Relaxed surfaces of Sc4N3 (R-3m)

Miller indices refer to the conventional cell with roughly a = 3.2 Å, c = 31.6 Å. A slab's termination, or an adsorbate's site, needn't be the most stable one. Unless it was free, the lattice is the bulk crystal's, which may come from another functional.

A (0001) slab with C added as an adsorbate (CN9Sc12), relaxed in RPBE with the first 12 atoms held:
22
Lattice="0 5.616 0 -4.8636 2.808 0 0 0 22.5027" pbc="T T F"
Sc 0 0 6.2
Sc -1.621 2.808 6.2
Sc -3.242 5.616 6.2
N -1.621 0.936 7.306
N -3.242 3.744 7.306
N 0 3.744 7.306
Sc -3.242 1.872 8.744
Sc 0 1.872 8.744
Sc -1.621 4.68 8.744
N 0 0 10.001
N -1.621 2.808 10.001
N -3.242 5.616 10.001
Sc 0 3.744 11.241
Sc -1.621 0.936 11.314
Sc -3.242 3.744 11.314
N -3.227 1.881 12.658
N 0 1.854 12.658
N -1.637 4.689 12.657
Sc -1.503 2.876 13.846
Sc 0 5.48 13.846
Sc -3.361 5.684 13.846
C 0 3.744 15.016

A (0001) slab with C added as an adsorbate (CN9Sc12), relaxed in RPBE with the first 12 atoms held:
22
Lattice="0 5.616 0 -4.8636 2.808 0 0 0 22.5027" pbc="T T F"
Sc 0 0 6.2
Sc -1.621 2.808 6.2
Sc -3.242 5.616 6.2
N -1.621 0.936 7.306
N -3.242 3.744 7.306
N 0 3.744 7.306
Sc -3.242 1.872 8.744
Sc 0 1.872 8.744
Sc -1.621 4.68 8.744
N 0 0 10.001
N -1.621 2.808 10.001
N -3.242 5.616 10.001
Sc -3.227 3.753 11.268
Sc -0.015 3.753 11.268
Sc -1.621 6.535 11.268
N -1.621 4.68 12.456
N -3.242 1.872 12.799
N 0 1.872 12.799
Sc -1.621 2.906 13.837
Sc -3.157 5.567 13.837
Sc -0.085 5.567 13.837
C -1.621 4.68 15.036

A (0001) slab with O added as an adsorbate (N9OSc12), relaxed in RPBE with the first 12 atoms held:
22
Lattice="0 5.616 0 -4.8636 2.808 0 0 0 22.5027" pbc="T T F"
Sc 0 0 6.2
Sc -1.621 2.808 6.2
Sc -3.242 5.616 6.2
N -1.621 0.936 7.306
N -3.242 3.744 7.306
N 0 3.744 7.306
Sc -3.242 1.872 8.744
Sc 0 1.872 8.744
Sc -1.621 4.68 8.744
N 0 0 10.001
N -1.621 2.808 10.001
N -3.242 5.616 10.001
Sc 0 3.744 11.23
Sc -1.621 0.936 11.287
Sc -3.242 3.744 11.287
N 0 1.882 12.673
N -1.613 4.675 12.673
N -3.251 7.483 12.673
Sc -1.507 2.874 13.848
Sc 0 5.484 13.847
Sc -3.357 5.682 13.848
O 0 3.744 14.906

A (0001) slab with N added as an adsorbate (N10Sc12), relaxed in RPBE with the first 12 atoms held:
22
Lattice="0 5.616 0 -4.8636 2.808 0 0 0 22.5027" pbc="T T F"
Sc 0 0 6.2
Sc -1.621 2.808 6.2
Sc -3.242 5.616 6.2
N -1.621 0.936 7.306
N -3.242 3.744 7.306
N 0 3.744 7.306
Sc -3.242 1.872 8.744
Sc 0 1.872 8.744
Sc -1.621 4.68 8.744
N 0 0 10.001
N -1.621 2.808 10.001
N -3.242 5.616 10.001
Sc 0 3.744 11.211
Sc -1.621 0.936 11.287
Sc -3.242 3.745 11.287
N -3.239 1.873 12.675
N 0 1.868 12.675
N -1.624 4.681 12.675
Sc -1.483 2.888 13.831
Sc 0 5.456 13.831
Sc -3.381 5.696 13.831
N 0 3.743 14.925

A (0001) slab with NSc2 beyond the crystal's formula (N4Sc6), relaxed in r2SCAN:
10
Lattice="3.2069 0 0 -1.6034 2.7772 0 0 0 27.8959" pbc="T T F"
Sc 0 0 7.483
N 1.603 0.926 8.662
Sc 0 1.851 9.968
N 0 0 11.344
Sc 1.603 0.926 12.461
Sc 0 0 15.435
N 1.603 0.926 16.552
Sc 0 1.851 17.928
N 0 0 19.234
Sc 1.603 0.926 20.413

A (0001) slab with N2Sc4 beyond the crystal's formula (N5Sc8), relaxed in r2SCAN:
13
Lattice="3.2069 0 0 -1.6034 2.7772 0 0 0 33.4075" pbc="T T F"
Sc 0 0 7.529
N 1.603 0.926 8.799
Sc 0 1.851 9.977
Sc 1.603 0.926 12.931
N 0 1.851 14.049
Sc 0 0 15.453
N 1.603 0.926 16.704
Sc 0 1.851 17.954
N 0 0 19.359
Sc 1.603 0.926 20.476
Sc 0 0 23.431
N 1.603 0.926 24.608
Sc 0 1.851 25.879
